Relaxed structures from a DFT study of P at the coincidence interface of Ir(111) with Si-terminated 3C-SiC(111)

They can include metastable forms and reference structures, such as a clean host or a free molecule. Learned potentials proposed many of the starting structures, and made any amorphous part.

A slab (C36Ir72PSi36, net moment 8.7 μB), relaxed in r2SCAN with the first 30 atoms held:
145
Lattice="8.1561 4.7089 0 -8.1561 4.7089 0 0 0 34.1" pbc="T T F"
Si -2.704 1.57 14.015
Si -0.006 3.127 14.015
Si -2.704 4.686 14.015
Si 2.734 4.686 14.015
Si -5.423 6.279 14.015
Si 0.014 6.279 14.015
Si -2.725 7.836 14.015
Si 2.713 7.836 14.015
Si 0.015 9.395 14.015
C -1.805 3.128 14.529
C 3.633 3.128 14.529
C 0.914 7.837 14.529
C 0.914 1.558 14.646
C -4.523 4.697 14.616
C 0.914 4.697 14.616
C 6.351 4.697 14.616
C -1.805 6.267 14.646
C 3.633 6.267 14.646
Ir -0.451 0.755 16.574
Ir -4.536 3.142 16.574
Ir -1.805 3.128 16.617
Ir 0.901 3.142 16.574
Ir 3.633 3.128 16.617
Ir -5.864 5.487 16.574
Ir -3.17 5.464 16.574
Ir -0.426 5.486 16.574
Ir 2.267 5.464 16.574
Ir 5.011 5.486 16.574
Ir 0.914 7.837 16.617
Ir -1.818 7.851 16.574
Si 0.008 3.128 6.496
Si -2.711 4.698 6.496
Si 2.726 4.698 6.496
Si -5.43 6.267 6.496
Si 0.007 6.267 6.496
Si 5.445 6.267 6.496
Si -2.711 7.837 6.496
Si 2.727 7.837 6.496
Si 0.007 9.407 6.496
C 0.914 1.558 7.087
C -1.805 3.128 7.083
C 3.632 3.128 7.083
C -4.524 4.698 7.087
C 0.914 4.698 7.087
C 6.351 4.698 7.087
C -1.805 6.267 7.087
C 3.632 6.267 7.087
C 0.914 7.837 7.083
Si 0.914 1.558 8.994
Si -1.805 3.128 8.99
Si 3.632 3.128 8.99
Si -4.524 4.698 8.994
Si 0.914 4.698 8.994
Si 6.351 4.698 8.994
Si -1.805 6.267 8.994
Si 3.632 6.267 8.994
Si 0.914 7.837 8.99
C -0.9 1.561 9.598
C -3.615 3.128 9.598
C 1.823 3.128 9.598
C -6.337 4.695 9.598
C -0.9 4.695 9.598
C 4.538 4.695 9.598
C -3.619 6.269 9.598
C 1.818 6.269 9.598
C -0.896 7.837 9.598
Si -0.9 1.56 11.5
Si -3.615 3.128 11.5
Si 1.822 3.128 11.5
Si -6.337 4.696 11.5
Si -0.899 4.696 11.5
Si 4.538 4.696 11.5
Si -3.619 6.269 11.5
Si 1.819 6.269 11.5
Si -0.897 7.837 11.5
C 0.018 3.127 12.104
C -8.152 4.707 12.104
C -2.715 4.707 12.104
C 2.722 4.707 12.104
C -5.436 6.259 12.104
C 0.001 6.259 12.104
C 5.439 6.259 12.104
C -2.701 7.836 12.104
C 2.737 7.835 12.104
Ir -4.526 4.696 18.726
Ir 0.911 4.696 18.724
Ir 6.348 4.696 18.726
Ir -3.175 2.333 18.791
Ir -0.435 2.338 18.792
Ir 2.264 2.333 18.791
Ir -7.249 4.711 18.791
Ir -1.812 4.709 18.792
Ir 3.627 4.709 18.792
Ir -3.152 7.047 18.791
Ir -0.455 7.043 18.791
Ir 2.284 7.048 18.793
Ir -1.806 1.558 20.985
Ir 0.914 1.561 21.016
Ir -5.882 3.914 20.984
Ir -3.165 3.913 20.985
Ir -0.442 3.915 20.983
Ir 2.27 3.915 20.984
Ir 4.994 3.913 20.984
Ir -4.524 6.267 20.985
Ir -1.802 6.265 21.016
Ir 0.913 6.264 20.984
Ir 3.629 6.265 21.016
Ir -0.446 8.623 20.985
Ir -0.448 0.77 23.218
Ir -4.517 3.131 23.218
Ir -1.805 3.128 23.23
Ir 0.916 3.125 23.225
Ir 3.633 3.128 23.23
Ir -5.883 5.477 23.218
Ir -3.17 5.485 23.218
Ir -0.449 5.482 23.225
Ir 2.274 5.485 23.225
Ir 4.996 5.483 23.218
Ir -1.806 7.84 23.218
Ir 0.914 7.837 23.23
Ir -3.161 2.345 25.423
Ir -0.435 2.349 25.434
Ir 2.265 2.349 25.433
Ir -7.242 4.696 25.425
Ir -4.524 4.698 25.427
Ir -1.795 4.704 25.434
Ir 0.914 4.698 25.418
Ir 3.622 4.704 25.433
Ir 6.351 4.697 25.427
Ir -0.444 7.042 25.433
Ir 2.274 7.041 25.433
Ir -3.165 7.054 25.425
Ir -1.806 1.55 27.601
Ir 0.915 1.525 27.595
Ir -5.874 3.918 27.601
Ir -3.172 3.917 27.601
Ir 5.001 3.917 27.601
Ir -4.525 6.258 27.6
Ir -1.834 6.284 27.595
Ir 3.66 6.284 27.595
Ir -0.453 8.627 27.6
Ir -0.505 3.879 27.68
Ir 2.334 3.878 27.682
Ir 0.914 6.338 27.682
P 0.915 4.698 29.281

A slab (C36Ir72PSi36, net moment 1.8 μB), relaxed in r2SCAN with the first 30 atoms held:
145
Lattice="8.1561 4.7089 0 -8.1561 4.7089 0 0 0 34.1" pbc="T T F"
Si -2.704 1.57 14.015
Si -0.006 3.127 14.015
Si -2.704 4.686 14.015
Si 2.734 4.686 14.015
Si -5.423 6.279 14.015
Si 0.014 6.279 14.015
Si -2.725 7.836 14.015
Si 2.713 7.836 14.015
Si 0.015 9.395 14.015
C -1.805 3.128 14.529
C 3.633 3.128 14.529
C 0.914 7.837 14.529
C 0.914 1.558 14.646
C -4.523 4.697 14.616
C 0.914 4.697 14.616
C 6.351 4.697 14.616
C -1.805 6.267 14.646
C 3.633 6.267 14.646
Ir -0.451 0.755 16.574
Ir -4.536 3.142 16.574
Ir -1.805 3.128 16.617
Ir 0.901 3.142 16.574
Ir 3.633 3.128 16.617
Ir -5.864 5.487 16.574
Ir -3.17 5.464 16.574
Ir -0.426 5.486 16.574
Ir 2.267 5.464 16.574
Ir 5.011 5.486 16.574
Ir 0.914 7.837 16.617
Ir -1.818 7.851 16.574
P -0.897 1.556 4.763
Si -5.42 3.147 6.444
Si 2.737 4.679 6.439
Si -0.014 6.268 6.444
Si -0.072 0.127 6.478
Si -2.552 1.558 6.477
Si -0.072 2.99 6.477
Si -2.701 4.68 6.54
Si -5.445 6.266 6.548
Si -2.702 7.849 6.548
C 0.887 4.652 6.964
C 3.686 6.268 6.964
C 0.886 7.885 6.963
C 3.632 3.128 7.086
C -4.522 4.697 7.086
C -1.805 6.266 7.086
C 0.938 1.559 7.195
C -1.815 3.147 7.194
C 6.339 4.677 7.195
Si 0.904 4.68 8.93
Si 3.653 6.267 8.93
Si 0.903 7.855 8.929
Si 0.925 1.559 9.05
Si -1.81 3.137 9.046
Si 3.63 3.132 8.994
Si -4.525 4.694 8.996
Si 6.346 4.688 9.049
Si -1.801 6.266 8.997
C 1.818 6.27 9.511
C -0.9 1.56 9.638
C -3.625 3.123 9.606
C 1.823 3.14 9.606
C -6.336 4.684 9.606
C -0.889 4.701 9.606
C 4.527 4.701 9.606
C -3.619 6.27 9.598
C -0.886 7.831 9.606
Si -0.899 1.56 11.52
Si -3.623 3.123 11.502
Si 1.821 3.137 11.502
Si -6.337 4.687 11.503
Si -0.891 4.7 11.502
Si 4.53 4.701 11.502
Si -3.618 6.268 11.499
Si 1.819 6.269 11.463
Si -0.889 7.833 11.503
C 0.02 3.129 12.112
C -2.714 4.705 12.102
C 2.718 4.715 12.102
C -5.438 6.259 12.102
C 0.01 6.259 12.101
C 5.436 6.259 12.112
C -2.7 7.837 12.102
C 2.732 7.828 12.101
C 0.005 9.414 12.112
Ir -4.527 4.696 18.726
Ir 0.911 4.696 18.727
Ir 6.348 4.696 18.726
Ir -3.174 2.333 18.791
Ir -0.435 2.338 18.792
Ir 2.263 2.333 18.791
Ir -7.249 4.71 18.792
Ir -1.811 4.71 18.791
Ir 3.626 4.71 18.791
Ir -3.153 7.047 18.792
Ir -0.456 7.042 18.791
Ir 2.284 7.047 18.792
Ir -1.805 1.557 20.984
Ir 0.914 1.558 21.019
Ir -5.881 3.914 20.983
Ir -3.165 3.914 20.985
Ir -0.443 3.914 20.984
Ir 2.272 3.914 20.984
Ir 4.994 3.914 20.983
Ir -4.524 6.266 20.984
Ir -1.805 6.267 21.019
Ir 0.914 6.266 20.984
Ir 3.632 6.267 21.019
Ir -0.446 8.623 20.985
Ir -0.448 0.774 23.223
Ir -4.521 3.128 23.223
Ir -1.805 3.128 23.226
Ir 0.916 3.128 23.223
Ir 3.632 3.128 23.226
Ir -5.883 5.481 23.223
Ir -3.166 5.483 23.223
Ir -0.446 5.481 23.223
Ir 2.271 5.484 23.223
Ir 4.992 5.481 23.223
Ir -1.803 7.837 23.223
Ir 0.914 7.837 23.226
Ir -3.164 2.343 25.433
Ir -0.445 2.344 25.433
Ir 2.274 2.343 25.433
Ir -7.242 4.698 25.433
Ir -4.523 4.698 25.428
Ir -1.805 4.698 25.433
Ir 0.914 4.698 25.427
Ir 3.632 4.698 25.433
Ir 6.351 4.698 25.428
Ir -3.164 7.053 25.433
Ir -0.445 7.052 25.433
Ir 2.273 7.053 25.433
Ir -1.805 1.558 27.603
Ir 0.915 1.559 27.603
Ir -5.881 3.913 27.602
Ir -3.164 3.914 27.602
Ir -0.444 3.913 27.602
Ir 2.274 3.914 27.602
Ir 4.994 3.913 27.602
Ir -4.524 6.267 27.602
Ir -1.804 6.268 27.603
Ir 0.913 6.267 27.603
Ir 3.633 6.268 27.603
Ir -0.445 8.623 27.602

A slab (C36Ir72PSi36, net moment 8.7 μB), relaxed in r2SCAN with the first 30 atoms held:
145
Lattice="8.1561 4.7089 0 -8.1561 4.7089 0 0 0 34.1" pbc="T T F"
Si -2.704 1.57 14.015
Si -0.006 3.127 14.015
Si -2.704 4.686 14.015
Si 2.734 4.686 14.015
Si -5.423 6.279 14.015
Si 0.014 6.279 14.015
Si -2.725 7.836 14.015
Si 2.713 7.836 14.015
Si 0.015 9.395 14.015
C -1.805 3.128 14.529
C 3.633 3.128 14.529
C 0.914 7.837 14.529
C 0.914 1.558 14.646
C -4.523 4.697 14.616
C 0.914 4.697 14.616
C 6.351 4.697 14.616
C -1.805 6.267 14.646
C 3.633 6.267 14.646
Ir -0.451 0.755 16.574
Ir -4.536 3.142 16.574
Ir -1.805 3.128 16.617
Ir 0.901 3.142 16.574
Ir 3.633 3.128 16.617
Ir -5.864 5.487 16.574
Ir -3.17 5.464 16.574
Ir -0.426 5.486 16.574
Ir 2.267 5.464 16.574
Ir 5.011 5.486 16.574
Ir 0.914 7.837 16.617
Ir -1.818 7.851 16.574
Si 0.009 3.128 6.496
Si -2.711 4.698 6.496
Si 2.726 4.698 6.496
Si -5.43 6.267 6.496
Si 0.007 6.266 6.496
Si 5.445 6.266 6.496
Si -2.71 7.837 6.496
Si 2.727 7.837 6.496
Si 0.008 9.407 6.496
C 0.914 1.558 7.087
C -1.805 3.128 7.083
C 3.633 3.128 7.083
C -4.523 4.697 7.087
C 0.914 4.697 7.087
C 6.351 4.697 7.087
C -1.805 6.267 7.087
C 3.633 6.267 7.087
C 0.914 7.837 7.083
Si 0.914 1.558 8.994
Si -1.805 3.128 8.99
Si 3.633 3.128 8.99
Si -4.523 4.697 8.994
Si 0.914 4.697 8.994
Si 6.351 4.697 8.994
Si -1.805 6.267 8.994
Si 3.633 6.267 8.994
Si 0.914 7.837 8.99
C -0.9 1.56 9.598
C -3.614 3.128 9.598
C 1.823 3.128 9.598
C -6.337 4.695 9.598
C -0.899 4.695 9.598
C 4.538 4.695 9.598
C -3.619 6.269 9.598
C 1.819 6.269 9.598
C -0.896 7.837 9.598
Si -0.899 1.56 11.5
Si -3.615 3.128 11.5
Si 1.822 3.128 11.5
Si -6.337 4.695 11.5
Si -0.899 4.696 11.5
Si 4.538 4.696 11.5
Si -3.618 6.269 11.5
Si 1.819 6.269 11.5
Si -0.896 7.837 11.5
C 0.018 3.127 12.104
C -8.152 4.707 12.104
C -2.715 4.707 12.104
C 2.722 4.707 12.104
C -5.436 6.259 12.104
C 0.001 6.259 12.104
C 5.439 6.259 12.104
C -2.701 7.835 12.104
C 2.737 7.835 12.104
Ir -4.525 4.695 18.727
Ir 0.911 4.697 18.727
Ir 6.348 4.695 18.728
Ir -3.174 2.332 18.79
Ir -0.435 2.338 18.794
Ir 2.263 2.332 18.79
Ir -7.248 4.708 18.794
Ir -1.81 4.71 18.791
Ir 3.626 4.709 18.791
Ir -3.154 7.046 18.792
Ir -0.456 7.043 18.79
Ir 2.285 7.047 18.791
Ir -1.804 1.555 20.987
Ir 0.911 1.556 21.021
Ir -5.879 3.912 20.987
Ir -3.164 3.911 20.982
Ir -0.444 3.914 20.987
Ir 2.27 3.911 20.982
Ir 4.991 3.911 20.987
Ir -4.526 6.264 20.982
Ir -1.805 6.269 21.017
Ir 0.913 6.268 20.982
Ir 3.635 6.265 21.017
Ir -0.447 8.624 20.987
Ir -0.447 0.774 23.237
Ir -4.53 3.135 23.206
Ir -1.804 3.126 23.232
Ir 0.918 3.127 23.227
Ir 3.644 3.133 23.21
Ir -5.883 5.482 23.227
Ir -3.165 5.483 23.224
Ir -0.443 5.468 23.207
Ir 2.272 5.483 23.224
Ir 4.993 5.481 23.228
Ir -1.801 7.837 23.228
Ir 0.913 7.837 23.232
Ir -3.17 2.348 25.407
Ir 2.282 2.347 25.405
Ir -4.527 4.697 25.427
Ir -1.801 4.694 25.433
Ir 0.913 4.692 25.427
Ir 3.637 4.697 25.434
Ir 6.36 4.701 25.446
Ir -0.443 7.042 25.407
Ir -3.161 7.055 25.434
Ir 2.274 7.055 25.433
Ir -0.445 2.334 25.452
Ir -7.249 4.701 25.451
Ir -5.84 3.888 27.605
Ir -3.161 3.909 27.593
Ir 2.272 3.909 27.595
Ir 4.953 3.889 27.605
Ir -0.444 3.959 27.606
Ir -4.528 6.265 27.595
Ir -1.801 6.271 27.596
Ir 0.912 6.27 27.594
Ir 3.638 6.266 27.596
Ir -1.83 1.571 27.698
Ir 0.939 1.572 27.698
Ir -0.445 8.592 27.698
P -0.448 0.77 29.346

A slab (C36Ir71PSi36, net moment 8.7 μB), relaxed in r2SCAN with the first 30 atoms held:
144
Lattice="8.1561 4.7089 0 -8.1561 4.7089 0 0 0 34.1" pbc="T T F"
Si -2.704 1.57 14.015
Si -0.006 3.127 14.015
Si -2.704 4.686 14.015
Si 2.734 4.686 14.015
Si -5.423 6.279 14.015
Si 0.014 6.279 14.015
Si -2.725 7.836 14.015
Si 2.713 7.836 14.015
Si 0.015 9.395 14.015
C -1.805 3.128 14.529
C 3.633 3.128 14.529
C 0.914 7.837 14.529
C 0.914 1.558 14.646
C -4.523 4.697 14.616
C 0.914 4.697 14.616
C 6.351 4.697 14.616
C -1.805 6.267 14.646
C 3.633 6.267 14.646
Ir -0.451 0.755 16.574
Ir -4.536 3.142 16.574
Ir -1.805 3.128 16.617
Ir 0.901 3.142 16.574
Ir 3.633 3.128 16.617
Ir -5.864 5.487 16.574
Ir -3.17 5.464 16.574
Ir -0.426 5.486 16.574
Ir 2.267 5.464 16.574
Ir 5.011 5.486 16.574
Ir 0.914 7.837 16.617
Ir -1.818 7.851 16.574
Si 0.008 3.128 6.496
Si -2.711 4.698 6.496
Si 2.726 4.698 6.496
Si -5.43 6.267 6.496
Si 0.007 6.267 6.496
Si 5.445 6.266 6.496
Si -2.71 7.837 6.496
Si 2.727 7.837 6.496
Si 0.008 9.407 6.496
C 0.914 1.558 7.087
C -1.805 3.128 7.083
C 3.633 3.128 7.083
C -4.523 4.697 7.087
C 0.914 4.697 7.087
C 6.351 4.697 7.087
C -1.805 6.267 7.087
C 3.633 6.267 7.087
C 0.914 7.837 7.083
Si 0.914 1.558 8.994
Si -1.805 3.128 8.99
Si 3.633 3.128 8.99
Si -4.523 4.697 8.994
Si 0.914 4.697 8.994
Si 6.351 4.697 8.994
Si -1.805 6.267 8.994
Si 3.633 6.267 8.994
Si 0.914 7.837 8.99
C -0.9 1.56 9.598
C -3.614 3.128 9.598
C 1.823 3.128 9.598
C -6.337 4.695 9.598
C -0.899 4.695 9.598
C 4.538 4.695 9.598
C -3.619 6.269 9.598
C 1.819 6.269 9.598
C -0.896 7.837 9.598
Si -0.9 1.56 11.5
Si -3.615 3.128 11.5
Si 1.822 3.128 11.5
Si -6.337 4.696 11.5
Si -0.899 4.696 11.5
Si 4.538 4.696 11.5
Si -3.618 6.269 11.499
Si 1.819 6.269 11.5
Si -0.897 7.837 11.5
C 0.018 3.126 12.104
C -8.153 4.707 12.104
C -2.715 4.707 12.104
C 2.722 4.707 12.104
C -5.436 6.259 12.104
C 0.001 6.259 12.104
C 5.439 6.259 12.104
C -2.701 7.835 12.104
C 2.737 7.835 12.104
Ir -4.523 4.694 18.728
Ir 0.911 4.702 18.732
Ir 6.344 4.694 18.732
Ir -3.174 2.334 18.791
Ir -0.432 2.337 18.788
Ir 2.261 2.332 18.787
Ir -7.249 4.711 18.79
Ir -1.812 4.71 18.79
Ir 3.627 4.71 18.788
Ir -3.153 7.047 18.791
Ir -0.456 7.043 18.788
Ir 2.285 7.048 18.791
Ir -1.801 1.554 20.982
Ir 0.913 1.558 21.024
Ir -5.88 3.916 20.981
Ir -3.16 3.909 20.994
Ir -0.442 3.911 20.981
Ir 2.27 3.91 20.981
Ir 4.991 3.911 20.989
Ir -4.527 6.262 20.981
Ir -1.805 6.266 21.013
Ir 0.914 6.264 20.985
Ir 3.632 6.265 21.013
Ir -0.447 8.623 20.983
Ir -0.446 0.771 23.226
Ir -4.528 3.127 23.225
Ir -1.81 3.131 23.209
Ir 0.919 3.131 23.227
Ir 3.639 3.13 23.209
Ir -5.884 5.48 23.222
Ir -3.165 5.492 23.225
Ir -0.45 5.479 23.224
Ir 2.276 5.479 23.222
Ir 4.994 5.486 23.224
Ir -1.796 7.837 23.225
Ir 0.915 7.825 23.203
Ir -3.167 2.356 25.424
Ir -0.455 2.355 25.432
Ir -4.523 4.703 25.414
Ir -1.814 4.698 25.426
Ir 0.91 4.694 25.439
Ir 3.638 4.692 25.414
Ir 6.354 4.706 25.437
Ir 2.267 7.047 25.42
Ir -3.167 7.061 25.428
Ir -0.437 7.058 25.421
Ir 2.252 2.342 25.454
Ir -7.246 4.725 25.457
P 1.185 1.269 27.541
Ir -1.836 1.564 27.59
Ir -5.834 3.862 27.609
Ir -3.157 3.917 27.601
Ir -0.455 3.943 27.588
Ir 4.99 3.891 27.605
Ir 2.288 3.972 27.597
Ir 3.665 6.229 27.607
Ir -4.526 6.261 27.617
Ir -1.783 6.265 27.608
Ir 0.918 6.284 27.605
Ir -0.463 8.624 27.61

A slab (C36Ir72PSi36, net moment 5.7 μB), relaxed in r2SCAN with the first 30 atoms held:
145
Lattice="8.1561 4.7089 0 -8.1561 4.7089 0 0 0 34.1" pbc="T T F"
Si -2.704 1.57 14.015
Si -0.006 3.127 14.015
Si -2.704 4.686 14.015
Si 2.734 4.686 14.015
Si -5.423 6.279 14.015
Si 0.014 6.279 14.015
Si -2.725 7.836 14.015
Si 2.713 7.836 14.015
Si 0.015 9.395 14.015
C -1.805 3.128 14.529
C 3.633 3.128 14.529
C 0.914 7.837 14.529
C 0.914 1.558 14.646
C -4.523 4.697 14.616
C 0.914 4.697 14.616
C 6.351 4.697 14.616
C -1.805 6.267 14.646
C 3.633 6.267 14.646
Ir -0.451 0.755 16.574
Ir -4.536 3.142 16.574
Ir -1.805 3.128 16.617
Ir 0.901 3.142 16.574
Ir 3.633 3.128 16.617
Ir -5.864 5.487 16.574
Ir -3.17 5.464 16.574
Ir -0.426 5.486 16.574
Ir 2.267 5.464 16.574
Ir 5.011 5.486 16.574
Ir 0.914 7.837 16.617
Ir -1.818 7.851 16.574
P 0.915 1.558 4.72
Si 0.096 0.141 6.513
Si 2.55 1.558 6.513
Si 0.096 2.975 6.513
Si -2.709 4.702 6.463
Si 2.728 4.7 6.464
Si 0.003 6.266 6.463
Si 5.443 6.266 6.464
Si -2.708 7.832 6.463
Si 2.728 7.834 6.464
C -1.772 3.113 7.023
C 3.604 3.107 7.023
C -4.552 4.718 7.026
C 0.911 4.662 7.026
C 6.384 4.712 7.026
C 0.911 7.872 7.023
C -1.805 6.267 7.067
C 3.633 6.267 7.059
C 0.914 1.558 7.431
Si -1.794 3.121 8.963
Si 3.622 3.122 8.963
Si -4.534 4.703 8.967
Si 0.914 4.685 8.967
Si 6.362 4.704 8.967
Si -1.805 6.267 8.975
Si 3.633 6.267 8.966
Si 0.914 7.849 8.963
Si 0.914 1.558 9.196
C -3.613 3.132 9.563
C -0.898 4.692 9.578
C 4.54 4.691 9.563
C -3.622 6.269 9.578
C 1.815 6.269 9.563
C -0.894 7.84 9.578
C -0.929 1.56 9.651
C 1.838 3.153 9.651
C -6.323 4.669 9.651
Si -0.921 1.56 11.526
Si -3.615 3.129 11.484
Si 1.833 3.147 11.526
Si -6.326 4.677 11.526
Si -0.898 4.694 11.488
Si 4.539 4.695 11.484
Si -3.62 6.268 11.488
Si 1.818 6.269 11.484
Si -0.896 7.839 11.488
C 0.017 3.129 12.11
C -2.715 4.707 12.095
C 2.729 4.719 12.11
C -5.434 6.259 12.11
C 0.002 6.259 12.095
C 5.426 6.259 12.11
C -2.701 7.836 12.095
C 2.744 7.824 12.11
C 0.002 9.414 12.11
Ir -4.526 4.696 18.726
Ir 0.911 4.696 18.726
Ir 6.348 4.695 18.726
Ir -3.174 2.333 18.791
Ir -0.434 2.338 18.792
Ir 2.263 2.333 18.791
Ir -7.249 4.71 18.791
Ir -1.811 4.71 18.792
Ir 3.626 4.71 18.791
Ir -3.153 7.047 18.792
Ir -0.455 7.042 18.791
Ir 2.285 7.047 18.792
Ir -1.805 1.557 20.984
Ir 0.914 1.558 21.019
Ir -5.88 3.913 20.983
Ir -3.165 3.913 20.985
Ir -0.443 3.913 20.984
Ir 2.273 3.913 20.984
Ir 4.994 3.913 20.983
Ir -4.524 6.266 20.984
Ir -1.805 6.266 21.019
Ir 0.914 6.266 20.984
Ir 3.633 6.266 21.018
Ir -0.446 8.622 20.985
Ir -0.447 0.774 23.223
Ir -4.521 3.127 23.223
Ir -1.804 3.127 23.226
Ir 0.916 3.127 23.223
Ir 3.633 3.127 23.226
Ir -5.883 5.48 23.223
Ir -3.166 5.483 23.223
Ir -0.445 5.48 23.223
Ir 2.272 5.483 23.223
Ir 4.992 5.48 23.223
Ir -1.802 7.836 23.223
Ir 0.914 7.836 23.226
Ir -3.163 2.342 25.432
Ir -0.445 2.343 25.433
Ir 2.275 2.342 25.433
Ir -7.242 4.697 25.433
Ir -4.523 4.697 25.427
Ir -1.804 4.697 25.433
Ir 0.915 4.697 25.427
Ir 3.633 4.697 25.433
Ir 6.352 4.697 25.427
Ir -3.163 7.051 25.433
Ir -0.444 7.051 25.433
Ir 2.274 7.051 25.433
Ir -1.805 1.557 27.602
Ir 0.915 1.558 27.603
Ir -5.88 3.912 27.602
Ir -3.163 3.913 27.602
Ir -0.443 3.912 27.602
Ir 2.274 3.913 27.602
Ir 4.995 3.912 27.602
Ir -4.523 6.266 27.603
Ir -1.803 6.267 27.603
Ir 0.914 6.266 27.602
Ir 3.634 6.267 27.603
Ir -0.444 8.622 27.602
